Relaxed structures from a DFT study of C on O's site next to Cl on O's site in Al2O3 (R-3c)

They can include metastable forms, forms that only their symmetry keeps from distorting, and reference structures, such as a clean host or a free molecule. Many lattices were held, and may come from another functional. Learned potentials proposed many of the starting structures, and made any amorphous part.

A supercell with the defect (76 Al, 1 C, 1 Cl and 112 O atoms, charge +1), relaxed in r2SCAN:
190
Lattice="4.7596 10.9917 -4.3321 7.1393 -9.6178 -4.3321 -11.8989 -1.374 -4.3321" pbc="T T T"
Al 0.002 -0.011 -11.114
Al 0.014 -2.761 -10.615
Al -2.38 1.35 -10.584
Al 2.389 1.375 -10.6
O -0.927 -4.119 -9.758
O -3.104 -2.88 -9.789
O 1.657 -2.841 -9.76
O -0.703 -1.283 -9.805
O 4.042 -1.257 -9.759
O -3.322 -0.052 -9.762
O 1.484 -0.013 -9.771
O 6.218 0.013 -9.751
O -0.715 1.251 -9.765
O -3.114 -5.392 -9.749
O 4.03 1.266 -9.745
O -3.138 2.792 -9.664
O 1.658 2.853 -9.745
O -0.938 4.094 -9.731
O -3.123 5.351 -9.731
Al -2.336 -1.417 -8.962
Al -4.839 2.839 -8.981
Al -4.763 -5.506 -8.901
Al -0.038 -5.473 -8.875
Al 2.411 -1.383 -8.916
Al 7.14 -1.367 -8.931
Al 0.02 2.73 -8.91
Al 4.75 2.75 -8.898
Al -2.386 6.852 -8.909
Al -4.862 -0.271 -8.589
Al 0.089 -0.034 -8.504
Al -4.766 -8.248 -8.415
Al -2.403 -4.142 -8.437
Al 2.366 -4.099 -8.398
Al 4.767 0 -8.431
Al 9.521 -0.004 -8.45
Al -2.374 4.09 -8.388
Al 2.392 4.125 -8.423
Al -4.752 8.248 -8.437
O -3.85 -1.514 -7.693
O -1.518 -0.193 -7.688
O -3.836 -9.623 -7.59
O -6.423 -8.362 -7.558
O -1.659 -8.351 -7.579
O -4.04 -6.774 -7.568
O 0.711 -6.734 -7.558
O -6.227 -5.51 -7.571
O -1.475 -5.493 -7.575
O -4.044 -4.266 -7.588
O 0.716 -4.22 -7.567
O 5.502 -4.214 -7.577
O -6.43 -2.656 -7.596
O -1.639 -2.671 -7.606
O 3.118 -2.631 -7.584
O 7.88 -2.639 -7.596
O 0.953 -1.387 -7.6
O 5.683 -1.389 -7.605
O 10.45 -1.379 -7.61
O -6.418 -0.148 -7.599
O 3.124 -0.113 -7.586
O 7.869 -0.12 -7.605
O 0.754 1.477 -7.596
O 5.49 1.492 -7.579
O 10.238 1.48 -7.59
O -6.16 2.731 -7.576
O -1.398 2.736 -7.553
O 3.31 2.751 -7.574
O 8.058 2.751 -7.571
O -4.038 3.954 -7.551
O 0.752 4.031 -7.572
O -6.395 5.603 -7.585
O -1.654 5.592 -7.575
O 3.109 5.613 -7.581
O -3.835 6.866 -7.595
O 0.92 6.878 -7.587
O -6.403 8.128 -7.613
O -1.652 8.126 -7.586
O -4.025 9.731 -7.591
O 3.285 -5.448 -7.529
O 5.494 4.013 -7.547
Cl -3.915 1.081 -7.144
Al 7.147 1.363 -6.812
Al -7.141 -6.872 -6.729
Al -2.389 -6.871 -6.733
Al 2.36 -6.835 -6.707
Al -4.786 -2.795 -6.745
Al 0.012 -2.741 -6.744
Al 4.757 -2.747 -6.741
Al 9.529 -2.745 -6.749
Al -1.814 1.225 -6.678
Al -7.132 1.369 -6.726
Al 2.4 1.361 -6.74
Al -4.749 5.529 -6.733
Al 0.003 5.53 -6.739
Al 4.749 5.514 -6.746
Al -2.38 9.617 -6.743
Al -4.766 -5.521 -6.252
Al -2.384 -1.486 -6.321
Al -7.154 -1.39 -6.258
Al 2.373 -1.376 -6.268
Al 7.138 -1.421 -6.298
Al -2.371 6.88 -6.264
Al 2.381 6.889 -6.262
Al 7.142 6.893 -6.275
Al 2.372 -9.588 -6.239
Al -0.013 -5.485 -6.241
Al 4.754 -5.495 -6.235
Al -9.521 2.745 -6.246
Al 4.762 2.747 -6.247
Al 0.122 2.861 -6.228
Al -4.776 2.885 -6.072
C -3.135 0.161 -5.556
O 6.334 0.044 -5.497
O 4.026 -9.719 -5.419
O 1.636 -8.119 -5.385
O 6.402 -8.13 -5.41
O -0.925 -6.865 -5.403
O 3.828 -6.856 -5.387
O -3.117 -5.621 -5.409
O 1.635 -5.599 -5.391
O 6.407 -5.61 -5.399
O -5.504 -4.037 -5.42
O -0.741 -4.004 -5.413
O 4.029 -4.013 -5.399
O -8.07 -2.763 -5.422
O -3.322 -2.798 -5.437
O 6.214 -2.762 -5.421
O 1.455 -2.744 -5.419
O -10.246 -1.485 -5.419
O -5.522 -1.51 -5.419
O -0.723 -1.48 -5.439
O 4.011 -1.509 -5.425
O -7.869 0.111 -5.425
O 1.666 0.114 -5.413
O -10.444 1.376 -5.41
O -5.734 1.433 -5.352
O 3.847 1.368 -5.416
O -0.712 1.473 -5.356
O 6.436 2.612 -5.366
O -7.878 2.657 -5.408
O 1.719 2.664 -5.408
O 4.06 4.242 -5.395
O -5.529 4.31 -5.372
O -0.703 4.274 -5.402
O -3.307 5.528 -5.413
O 1.478 5.509 -5.412
O 6.196 5.545 -5.428
O -0.721 6.771 -5.43
O 4.028 6.769 -5.421
O 1.65 8.368 -5.431
O 6.405 8.359 -5.43
O 3.832 9.635 -5.441
O -3.129 2.786 -5.302
Al 4.753 -8.238 -4.573
Al -2.389 -4.133 -4.573
Al 2.37 -4.114 -4.575
Al -9.519 0.001 -4.581
Al 4.684 -0.045 -4.581
Al 2.409 4.144 -4.556
Al 4.758 8.259 -4.596
Al -4.82 -0.009 -4.528
Al 0.02 -0.002 -4.543
Al -2.359 4.201 -4.536
Al 2.372 -6.863 -4.079
Al 4.755 -2.773 -4.094
Al -4.767 -2.748 -4.105
Al -0.014 -2.746 -4.102
Al -7.158 1.4 -4.072
Al 2.383 1.39 -4.082
Al -2.472 1.484 -4.088
Al 0.022 5.504 -4.091
Al 4.752 5.515 -4.083
O 0.916 -4.112 -3.257
O -1.661 -2.846 -3.262
O -4.044 -1.254 -3.258
O 0.71 -1.255 -3.253
O -1.504 0.036 -3.317
O 3.287 -0.009 -3.254
O 3.103 -5.392 -3.222
O 3.103 -2.861 -3.249
O -6.238 0.009 -3.239
O -4.072 1.299 -3.185
O 0.746 1.264 -3.218
O -1.648 2.891 -3.219
O 3.128 2.865 -3.24
O 0.935 4.124 -3.247
O 3.122 5.388 -3.245
Al 2.364 -1.374 -2.41
Al -2.389 -1.348 -2.437
Al 0.001 2.757 -2.399
Al 0.002 0.019 -1.919
